Relaxed structures: Fm-3m YSb(100) on Fm-3m HoTe(100)

1 cell of YSb(100) on 1 of HoTe(100), with [01-1] along [011]; the film is strained by −1.7% and −1.7% in the plane and +0.6% along its normal. The learned potential PET-MAD placed the film on the substrate, for up to three pairs of terminations. DFT then relaxed up to 6 Å on each side of the interface, with the rest of the substrate held and the rest of the film rigid, and the same atoms of each slab alone.

The interface (4 Ho, 4 Sb, 4 Te and 4 Y atoms), relaxed in r2SCAN+rVV10:
16
Lattice="4.3053 0 0 0 4.3053 0 0 0 35.84" pbc="T T F"
Te 0.009 4.272 6.847
Ho 2.161 2.12 7.537
Ho 0.009 4.268 9.953
Te 2.162 2.118 10.496
Te 0.011 4.281 13.255
Ho 2.164 2.129 13.514
Ho 0.013 4.29 16.38
Te 2.166 2.137 16.491
Sb 0.014 4.294 19.446
Y 2.167 2.142 19.592
Sb 2.168 2.143 22.649
Y 0.016 4.296 22.584
Sb 0.016 4.296 25.679
Y 2.17 2.143 25.765
Y 0.014 4.298 28.677
Sb 2.167 2.145 28.951

The strained slab of Fm-3m YSb(100) alone (4 Sb and 4 Y atoms), relaxed in r2SCAN+rVV10:
8
Lattice="4.3053 0 0 0 4.3053 0 0 0 23.04" pbc="T T F"
Sb 0.019 4.302 6.734
Y 2.172 2.149 6.981
Y 0.021 4.299 9.909
Sb 2.174 2.147 10.008
Sb 0.024 4.295 13.025
Y 2.178 2.142 13.111
Y 0.021 4.297 16.023
Sb 2.175 2.144 16.297
